Relaxed surfaces of Sc3Al5O12 (Ia-3d)

Miller indices refer to the conventional cell with roughly a = 11.7 Å. A slab's termination, or an adsorbate's site, needn't be the most stable one. Unless it was free, the lattice is the bulk crystal's, which may come from another functional.

A (411) slab (80 Al, 192 O and 48 Sc atoms), relaxed in r2SCAN with the first 126 atoms held:
320
Lattice="16.5048 0 0 -8.2524 17.506 0 0 0 27.0329" pbc="T T F"
O 2.431 10.367 11.331
Sc -2.063 7.294 11.453
Sc 6.189 7.294 11.453
Al -2.063 16.047 11.453
Al 6.189 16.047 11.453
O 2.431 4.222 11.576
O 8.026 8.701 11.632
O -4.919 11.218 11.631
O 6.783 1.72 11.707
Al -1.032 3.89 11.797
Sc 7.221 3.89 11.797
O -0.677 9.126 11.782
Sc -3.095 12.643 11.797
Al 5.158 12.643 11.797
O 11.702 0.8 11.933
O 10.909 6.036 11.879
O 5.145 10.898 11.857
O 9.045 11.911 11.876
O 1.019 15.214 12.029
O 3.9 1.225 12.083
Al 4.126 4.863 12.141
Al 12.379 4.863 12.141
Al 0 13.616 12.141
Al 8.252 13.616 12.141
O -1.696 14.47 12.105
O 4.352 8.501 12.199
O 1.696 12.762 12.177
O -3.449 8.926 12.349
O -1.019 12.017 12.253
O 13.848 3.689 12.403
O 7.46 15.321 12.406
O -5.145 16.333 12.425
O 8.929 0.599 12.5
Sc 1.032 5.835 12.485
Al 9.284 5.835 12.485
Al -5.158 14.588 12.485
Sc 3.095 14.588 12.485
O 1.47 8.005 12.575
O 0.226 1.024 12.65
O 5.822 5.504 12.706
O 4.919 16.014 12.651
Sc 2.063 2.431 12.829
Sc 10.316 2.431 12.829
Al 2.063 11.184 12.829
Al 10.316 11.184 12.829
O 0.226 3.839 13.007
O 13.171 6.355 13.007
O -2.431 16.865 12.952
O 9.722 14.364 13.083
O 8.929 4.264 13.158
O 3.107 6.036 13.233
Al 3.095 7.78 13.173
Sc 11.347 7.78 13.173
Sc -7.221 16.533 13.173
Al 1.032 16.533 13.173
O 13.848 1.173 13.254
O -0.793 7.048 13.252
O 4.803 13.443 13.308
O 7.234 10.351 13.404
Al 4.126 0 13.516
Al 12.379 0 13.516
Al 0 8.753 13.516
Al 8.252 8.753 13.516
O 9.948 9.607 13.48
O -3.9 13.868 13.458
O 3.9 3.638 13.574
O 9.271 7.155 13.628
O 6.557 7.899 13.553
O 11.702 4.063 13.725
O 0.793 10.458 13.781
O -3.107 11.47 13.8
O 2.657 16.333 13.779
Sc 7.221 0.973 13.86
Al 15.473 0.973 13.86
Al -3.095 9.726 13.86
Sc 5.158 9.726 13.86
O 7.576 13.242 13.875
O 6.783 3.142 13.95
O 3.333 11.151 14.026
O -0.226 13.667 14.026
O 2.431 0.641 14.081
Al -2.063 6.322 14.204
Al 6.189 6.322 14.204
Sc -2.063 15.075 14.204
Sc 6.189 15.075 14.204
O 10.683 12.002 14.327
O 11.586 1.492 14.382
O -0.226 16.482 14.383
Al 5.158 2.918 14.548
Sc 13.41 2.918 14.548
O -1.47 9.501 14.458
Sc -1.032 11.671 14.548
Al 7.221 11.671 14.548
O 7.576 16.907 14.533
O 5.145 1.173 14.608
O 9.045 2.185 14.627
O 2.657 13.817 14.63
O 3.449 8.58 14.684
O 1.019 5.489 14.78
O 12.153 9.005 14.834
O 1.696 3.036 14.928
Al 0 3.89 14.892
Al 8.252 3.89 14.892
O -1.696 4.744 14.856
Al -4.126 12.643 14.892
Al 4.126 12.643 14.892
O -3.9 16.281 14.95
O -1.019 2.292 15.004
O 4.803 16.706 15.1
Sc 3.095 4.863 15.236
Al 11.347 4.863 15.236
O 7.46 5.595 15.157
O 11.36 6.608 15.175
O 5.596 11.47 15.154
Al 1.032 13.616 15.236
Sc 9.284 13.616 15.236
O 0.677 8.38 15.251
O -6.783 15.786 15.326
O 4.919 6.288 15.401
O 8.478 8.805 15.401
O -2.431 13.284 15.457
Al 2.063 1.459 15.58
Al 10.316 1.459 15.58
Sc 2.063 10.212 15.58
Sc 10.316 10.212 15.58
O -2.431 7.139 15.702
O 14.59 1.492 7.418
O 6.546 8.868 7.398
O 5.634 3.02 7.529
O -2.519 9.34 7.673
O -1.54 12.309 7.891
O 12.765 6.466 8.228
O 4.329 6.692 8.231
O 4.898 13.721 8.225
O -1.397 4.993 8.333
Sc -3.008 11.081 8.31
Al 4.278 2.452 8.368
Al 7.125 2.804 8.362
O 6.501 11.681 8.434
Al 4.818 12.04 8.391
O -0.783 15.31 8.433
Sc -1.072 2.858 8.512
Al -2.567 7.868 8.534
Al 5.658 7.874 8.469
O -5.054 13.19 8.514
O 7.81 15.614 8.49
Al 7.009 10.025 8.568
Sc 6.543 17.502 8.557
O 7.481 1.256 8.907
O 3.395 3.774 8.895
Sc -1.761 16.903 8.886
O -0.019 0.999 8.966
O 7.361 4.346 9.031
Al 13.499 5 8.977
Al -1.236 13.602 8.952
O 2.273 13.991 8.988
O 0.704 4.124 9.131
Sc 5.256 5.065 9.147
O 9.992 4.975 9.225
O -4.897 10.521 9.216
O 3.689 11.124 9.235
Sc 6.952 13.943 9.171
O -5.56 15.831 9.207
O 13.378 3.28 9.3
O 9.328 7.377 9.28
Al -0.141 5.738 9.397
Al 8.394 5.879 9.447
O 6.646 6.673 9.36
O 12.768 0.539 9.488
O 4.599 1.206 9.484
O -1.085 7.359 9.456
Al -4.322 14.469 9.493
Al 3.121 6.902 9.567
O 8.445 10.207 9.588
Al 3.945 14.492 9.561
Al -7.285 15.588 9.566
Sc 11.445 6.868 9.834
O 3.062 8.596 9.767
Sc 10.608 12.105 9.845
Sc 1.048 15.405 9.821
O 9.745 0.096 9.862
O 1.432 6.629 9.91
O 5.744 9.153 9.85
O 0.385 10.692 9.923
O -2.738 13.678 9.853
Al 1.998 3.485 10.011
O -3.46 8.225 10.035
Sc 1.873 12.199 10.04
Al 10.306 3.593 10.122
O 5.635 15.141 10.069
O -3.265 16.208 10.149
O 0.072 13.529 10.239
Al 9.233 8.761 10.313
O 8.793 14.004 10.274
Al 3.16 17.488 10.381
Sc 1.122 8.857 10.514
O -2.626 10.877 10.465
O 13.048 5.637 10.595
O 3.106 15.734 10.578
O -0.768 16.814 10.601
Sc -5.251 17.385 10.563
Al 8.369 0.932 10.719
Al 0.047 0.971 10.75
O 1.825 1.835 10.687
O -0.992 2.546 10.715
O 4.294 6.074 10.685
Al 4.071 9.812 10.655
O 14.919 0.085 10.823
O 8.986 2.698 10.811
Al -4.187 9.744 10.752
Sc 13.415 1.941 10.891
O 5.251 3.687 10.924
O 3.852 13.282 10.887
O -7.21 16.817 10.9
Al -0.986 10.707 11.03
O -4.91 13.751 11.03
Al 5.149 1.912 11.108
O 10.799 8.613 11.066
O -0.616 5.486 11.174
O 8.036 5.765 11.234
O 6.772 12.828 11.189
O 11.49 3.389 11.311
Sc 7.34 10.774 11.384
O 8.513 11.589 15.7
O 4.818 14.175 15.723
Sc 3.086 15.628 15.66
O 9.739 4.512 15.78
O 0.723 12.027 15.83
Al 0.93 6.816 15.905
O 5.672 8.938 15.936
O 4.766 3.731 15.975
Sc 9.192 6.707 16.025
O -5.148 13.842 16.04
Al -5.148 15.598 15.979
O 7.185 0.609 16.145
O 12.609 4.192 16.208
O 7.167 14.947 16.229
O 1.642 17.352 16.185
Al 4.261 7.743 16.325
Al 12.435 7.827 16.321
O -4.447 11.322 16.311
Al -0.133 16.53 16.273
Al 8.139 16.539 16.328
O 0.811 0.652 16.432
O 1.122 14.927 16.405
O -1.769 15.552 16.439
O 13.367 1.744 16.499
Sc -1.23 8.816 16.489
O 3.55 11.96 16.532
Al 13.47 0.016 16.596
Sc 5.079 0.091 16.55
O 7.572 3.422 16.577
Al 7.268 8.7 16.678
O -0.102 4.053 16.811
O 3.254 1.515 16.877
O 2.401 6.672 16.853
Sc -2.078 5.213 16.986
O 10.863 8.601 17.048
O 3.463 9.247 17.032
O -1.326 10.952 16.974
Al -2.125 13.875 17.082
Al 5.913 13.959 17.062
O 10.889 2.011 17.172
Sc 15.486 2.076 17.22
O -3.013 9.119 17.202
Sc 5.196 10.615 17.17
O 6.816 17.493 17.214
O 2.746 4.049 17.338
O -0.206 7.007 17.335
O 7.633 7.136 17.253
Al 7.214 1.921 17.395
O 9.04 13.349 17.415
O -4.82 16.539 17.427
Al 4.292 2.986 17.494
Al 12.446 2.969 17.544
Sc 6.506 5.392 17.463
Al -3.091 10.952 17.507
Al 8.127 11.654 17.48
Al 0.248 11.847 17.565
O 6.494 12.454 17.623
O 4.047 16.632 17.58
O 7.165 10.114 17.693
O 1.165 10.307 17.67
O 5.528 1.675 17.818
O 10.054 6.001 17.8
O 12.93 6.468 17.809
O 4.853 6.895 17.868
O -0.667 13.388 17.93
Sc 9.24 3.936 17.95
O 9.742 10.94 17.969
O -3.203 12.846 17.99
Sc 1.89 0.416 18.099
O 14.181 3.475 18.065
Al 1.159 3.876 18.08
Sc -5.179 12.625 18.076
O -7.537 16.22 18.099
O 0.071 16.583 18.1
Al 3.31 12.455 18.211
Sc 9.839 0.363 18.257
Al 11.581 5.585 18.333
Al 10.976 9.782 18.273
Al 1.19 6.936 18.447
O 4.438 13.97 18.409
O 8.584 1.827 18.491
Al 2.583 9.622 18.508
O 1.672 12.913 18.479
Al 9.491 14.648 18.459
Sc 0.699 14.739 18.475
O 0.837 2.195 18.558
O 4.929 4.253 18.602
Sc 3.602 5.628 18.574
O 11.495 3.931 18.757
O 7.784 4.784 18.754
Al 3.71 15.478 18.773
O -4.282 10.737 18.914
O 3.764 10.929 18.941
O 1.39 5.335 19.095
O 2.033 8.16 19.279
O -5.762 14.006 19.357
O 2.229 15.888 19.431

A (510) slab (100 Al, 240 O and 60 Sc atoms), relaxed in r2SCAN with the first 200 atoms held:
400
Lattice="11.6707 0 0 -5.8353 29.7545 0 0 0 29.0353" pbc="T T F"
O -0.319 18.999 11.745
O -1.76 14.189 11.759
Al 0 1.431 11.858
Sc 5.835 1.431 11.858
Al 2.918 8.869 11.858
Sc 8.753 8.869 11.858
O 6.154 13.027 11.853
O 6.993 5.535 12.028
O 8.434 11.163 12.01
O 7.595 15.441 12.01
O 2.599 23.061 12.028
O 9.391 4.059 12.058
O -0.638 8.498 12.09
Al -1.459 17.738 12.144
Sc 1.459 17.738 12.144
Al 4.377 17.738 12.144
Sc 7.294 17.738 12.144
O 6.474 26.354 12.073
O 1.158 29.317 12.135
O 3.556 1.663 12.229
O 1.158 6.16 12.153
O 6.474 9.123 12.215
O -0.638 26.979 12.198
O 1.158 0.187 12.26
O 2.599 12.415 12.26
O 7.595 20.036 12.278
O -3.236 24.313 12.278
Sc 0 4.292 12.43
Al 5.835 4.292 12.43
O 6.154 22.45 12.435
Sc -2.918 26.607 12.43
Al 2.918 26.607 12.43
O -0.319 16.478 12.543
O -1.76 21.288 12.529
O 2.279 3.934 12.684
Al 2.918 5.722 12.716
Al 8.753 5.722 12.716
O 3.556 7.51 12.749
Al 0 20.599 12.716
Al 5.835 20.599 12.716
O 1.76 19.911 12.904
O 0.319 24.721 12.889
Al 0 7.153 13.002
Sc 5.835 7.153 13.002
Sc 2.918 14.591 13.002
Al 8.753 14.591 13.002
O 5.517 18.749 12.997
O 11.032 2.321 13.217
O 2.279 9.781 13.203
O 4.677 11.257 13.172
O 0.638 14.22 13.235
O 3.236 16.885 13.154
O 4.076 21.163 13.154
O -2.599 28.783 13.172
O 6.474 2.947 13.342
O 4.677 5.284 13.28
O -1.158 11.882 13.297
Al -4.377 23.46 13.288
Sc -1.459 23.46 13.288
Al 1.459 23.46 13.288
Sc 4.377 23.46 13.288
O 9.072 0.281 13.422
O -1.158 5.909 13.405
O 8.115 7.385 13.374
O 5.197 14.845 13.36
O -2.599 18.137 13.405
O 4.076 25.758 13.423
Al 2.918 2.575 13.574
Sc 8.753 2.575 13.574
Sc 0 10.014 13.574
Al 5.835 10.014 13.574
O 5.517 28.172 13.58
O 0.319 22.2 13.687
O 1.76 27.01 13.673
O 9.391 9.656 13.828
Al 2.918 11.444 13.861
Al 8.753 11.444 13.861
O 8.115 13.232 13.893
Al 0 26.321 13.861
Al 5.835 26.321 13.861
O 5.517 0.689 14.034
O -1.76 25.633 14.048
Al 0 12.875 14.147
Sc 5.835 12.875 14.147
Sc -2.918 20.313 14.147
Al 2.918 20.313 14.147
O 6.154 24.471 14.142
O 8.434 4.751 14.316
O -2.279 15.503 14.347
O 6.993 16.979 14.316
O -3.236 22.607 14.299
O -4.076 26.885 14.298
O 0.638 8.043 14.361
O 6.993 11.006 14.424
O 1.158 17.604 14.442
O -0.638 19.942 14.379
Sc -4.377 29.182 14.433
Al -1.459 29.182 14.433
Sc 1.459 29.182 14.433
Al 4.377 29.182 14.433
O 5.197 8.669 14.486
O 1.158 11.631 14.549
O 3.556 13.107 14.518
O 6.474 20.567 14.504
O 2.599 23.859 14.549
O 1.76 1.725 14.567
O 2.599 6.003 14.567
O 0.319 4.139 14.724
Sc 2.918 8.297 14.719
Al 8.753 8.297 14.719
Sc 0 15.736 14.719
Al 5.835 15.736 14.719
O 4.076 2.977 14.818
O -0.319 27.922 14.832
Al 0 2.289 15.005
Al 5.835 2.289 15.005
O 2.279 15.378 14.973
Al -2.918 17.166 15.005
Al 2.918 17.166 15.005
O 3.556 18.954 15.037
O 7.595 1.6 15.192
O 6.154 6.411 15.178
O 11.352 0.438 15.286
Al 0 18.597 15.291
Sc 5.835 18.597 15.291
Al -2.918 26.035 15.291
Sc 2.918 26.035 15.291
O 9.911 2.852 15.443
O 3.236 28.329 15.443
O 3.236 10.473 15.461
O -0.638 13.765 15.506
O 2.279 21.225 15.492
O 4.677 22.701 15.461
O 0.638 25.664 15.524
Al 1.459 5.15 15.577
Sc 4.377 5.15 15.577
Al 7.294 5.15 15.577
Sc 10.212 5.15 15.577
O 6.474 14.391 15.631
O 4.677 16.728 15.568
O -1.158 23.326 15.586
O 5.197 26.289 15.649
O 9.911 7.447 15.712
O 9.072 11.725 15.711
O -1.158 17.353 15.694
O -3.556 18.829 15.663
O -2.599 29.581 15.694
O -0.319 9.861 15.868
Al 2.918 14.019 15.863
Sc 8.753 14.019 15.863
Sc 0 21.458 15.863
Al 5.835 21.458 15.863
O 6.154 3.889 15.976
O 7.595 8.699 15.962
Al 0 8.011 16.149
Al 5.835 8.011 16.149
O -2.279 21.1 16.117
Al -2.918 22.888 16.149
Al 2.918 22.888 16.149
O -3.556 24.676 16.182
O 4.076 7.322 16.337
O 5.517 12.133 16.323
Sc 2.918 2.003 16.435
Al 8.753 2.003 16.435
O 0.319 6.16 16.43
Al 0 24.319 16.435
Sc 5.835 24.319 16.435
O 2.599 4.297 16.588
O 1.76 8.574 16.587
O 8.434 16.195 16.605
O -2.279 26.947 16.636
O -4.677 28.423 16.605
O 5.197 1.631 16.668
Al -1.459 10.872 16.722
Sc 1.459 10.872 16.722
Al 4.377 10.872 16.722
Sc 7.294 10.872 16.722
O 0.638 19.487 16.65
O 6.993 22.45 16.713
O 1.158 29.048 16.73
O 0.638 2.256 16.793
O 8.434 5.549 16.838
O 5.197 20.113 16.775
O 1.158 23.076 16.838
O 3.556 24.551 16.807
O 1.76 13.169 16.856
O 2.599 17.447 16.856
O 0.319 15.584 17.013
Al -2.918 19.741 17.008
Sc 2.918 19.741 17.008
Sc 0 27.18 17.008
Al 5.835 27.18 17.008
O 5.517 9.611 17.12
O 4.076 14.421 17.106
O 9.391 0.644 17.326
Al 0 13.733 17.294
Al 5.835 13.733 17.294
O 2.279 26.822 17.261
Al -2.918 28.61 17.294
Al 2.918 28.61 17.294
O 2.614 0.808 7.153
O 5.985 0.034 7.713
O 8.498 1.825 7.807
Sc 8.709 3.848 8.104
Sc 4.1 0.314 8.295
Al 1.4 0.868 8.311
O 0.153 2.142 8.315
O 3.888 27.061 8.3
O 5.805 29.364 8.301
Al 5.431 27.708 8.362
O -2.59 28.185 8.405
O 8.865 5.873 8.468
Al 7.213 0.77 8.589
O 3.082 6.865 8.638
Sc 10.164 1.068 8.837
O 4.256 2.568 8.899
O 5.629 5.168 9.058
Al 9.487 9.209 9.122
O 1.866 4.183 9.279
O -0.908 8.04 9.252
Al 0.223 3.596 9.399
O 9.951 3.112 9.474
Al 5.707 3.349 9.49
O -5.229 26.83 9.47
Al -3.278 27.211 9.548
Al 4.414 6.352 9.566
Al 10.098 6.428 9.629
Sc 2.533 27.482 9.634
O 2.605 29.545 9.583
O 7.572 3.986 9.71
O 2.771 11.909 9.72
O 1.235 23.93 9.727
O -0.291 5.309 9.79
O -1.297 10.468 9.81
O 3.648 22.391 9.797
O 2.258 0.939 9.919
O 6.522 1.74 9.861
Sc 1.774 6.24 9.871
Sc 7.255 6.174 9.899
O 8.029 8.8 9.863
O -4.689 24.127 9.917
O 0.55 27.311 9.93
O 8.378 13.181 10.031
O 6.195 10.992 10.09
O 5.684 7.52 10.188
O -3.251 22.144 10.171
Sc 5.582 22.46 10.273
Al 0.208 22.69 10.305
O -2.565 25.775 10.295
Sc 3.029 3.02 10.38
Sc -2.933 15.122 10.411
Al 5.762 9.335 10.546
Al 2.924 23.904 10.492
Al -2.983 23.961 10.488
Al 0.12 9.277 10.59
Al 6.061 25.411 10.599
O 1.625 8.405 10.678
O 0.242 13.368 10.659
Al 8.73 3.173 10.753
O -1.138 23.664 10.821
Sc 0.154 25.509 10.805
O 10.581 0.407 10.924
O 3.467 5.648 10.913
Al 7.29 12.063 10.911
Al 1.546 12.174 10.861
O -2.641 17.207 10.879
O 5.246 20.655 10.948
O -1.194 29.592 10.853
O 0.426 2.871 11.006
O 4.133 9.724 10.999
Sc 4.249 12.062 10.96
O 0.714 21.282 11.022
O 4.639 24.443 10.951
O 2.308 25.711 11.022
O -3.608 28.109 11.04
O 9.072 6.647 11.068
Sc -1.37 12.142 11.142
O 5.141 3.398 11.167
O 4.065 14.25 11.185
O 3.196 18.671 11.183
Sc 3.094 20.69 11.231
Al -0.068 28.35 11.221
O 1.699 15.81 11.386
O 5.627 16.721 11.373
Al -2.978 21.003 11.351
Al 2.923 0.071 11.473
O 0.421 10.852 11.46
O 3.588 27.948 11.458
Sc 5.991 28.348 11.509
Al 8.773 0.014 11.563
O 8.322 1.776 11.657
Al 0.236 14.904 11.671
Al 5.62 14.856 11.678
Sc 11.412 0.26 17.462
O -0.33 11.907 17.547
O 7.615 13.106 17.503
O 6.112 17.872 17.473
Al 2.907 7.708 17.552
Al 5.788 0.303 17.702
O 8.156 3.039 17.694
O 9.059 10.008 17.67
Sc -1.472 16.554 17.745
Sc 4.421 16.625 17.69
Sc 8.759 7.662 17.846
O -1.745 14.303 17.755
O 3.204 21.889 17.766
O 6.454 25.776 17.828
O 4.643 28.191 17.841
O 10.495 4.222 17.858
O 6.313 7.237 17.874
Al 1.481 16.575 17.878
Al 7.293 16.626 17.876
O -1.742 18.843 17.915
O -0.527 25.263 17.923
O -1.146 28.69 17.926
O -0.601 7.998 17.966
O 3.228 11.35 18.007
O -2.424 23.093 17.952
O -0.336 21.233 18.109
Sc 6.19 3.062 18.189
O 7.596 20.059 18.236
Al 0.104 3.146 18.263
O 6.077 15.429 18.288
Sc -3.351 25.028 18.275
Al 2.837 4.426 18.356
O 4.632 4.65 18.352
Al 8.717 4.658 18.355
Al -0.054 19.362 18.412
Al 3.135 25.176 18.415
O 2.967 2.522 18.511
O 2.592 6.257 18.486
Al 5.841 19.543 18.555
O -3.687 29.582 18.553
Sc -0.16 6.061 18.687
Sc 3.035 13.568 18.718
O 0.266 17.492 18.725
O 1.11 10.155 18.802
Al 8.769 13.448 18.828
O 4.083 18.954 18.78
O 1.674 19.864 18.764
O 5.18 13.11 18.944
O 2.757 15.906 18.927
Sc 1.482 21.869 18.911
O 6.24 1.31 19.012
O 1.149 4.325 19.043
Al 5.78 5.908 18.984
O 3.283 8.664 18.974
Sc -4.22 22.119 19.026
O 9.554 6.158 19.055
O 7.031 10.878 19.123
O 0.697 13.713 19.094
O -3.153 17.017 19.05
Al -1.432 22.17 19.112
Al 1.916 1.355 19.181
O 0.209 1.623 19.213
O 7.095 4.767 19.182
Sc 5.973 8.895 19.216
O 5.622 21.334 19.252
Al 4.176 22.271 19.293
O 4.116 23.993 19.268
Al 0.332 24.699 19.308
Al 0.05 8.837 19.386
Al 8.789 10.281 19.434
O 7.961 8.618 19.499
Al 2.947 10.359 19.499
O 1.82 25.366 19.536
O -2.202 12.03 19.571
O -4.15 24.003 19.59
Sc -0.194 11.673 19.723
O -0.106 23.148 19.826
Sc -2.679 19.156 19.933
Al 5.756 11.772 20.006
O 8.104 14.511 20.008
Al 2.909 19.545 19.987
O -2.627 21.311 20.023
O 0.868 7.463 20.149
O -1.182 9.857 20.091
O 4.684 10.378 20.109
O 4.941 6.924 20.179
Sc 2.932 7.172 20.206
O 6.468 18.8 20.189
O -0.616 19.393 20.154
O -1.152 15.619 20.347
O 2.998 21.334 20.298
Sc 6.122 14.501 20.52
Al 0.243 14.598 20.597
Al -2.898 16.129 20.625
O 3.121 13.719 20.715
Al 2.802 16.518 20.663
Sc -0.169 17.56 20.84
O 2.085 11.046 20.895
O 4.564 16.419 20.879
O 2.329 18.213 20.921
Al 5.99 17.389 20.982
O 1.253 15.895 21.235
O 6.167 12.798 21.329
O -2.164 17.702 21.298
Al 2.025 12.645 21.418
O 0.353 13.075 21.527
O 7.139 16.231 21.46
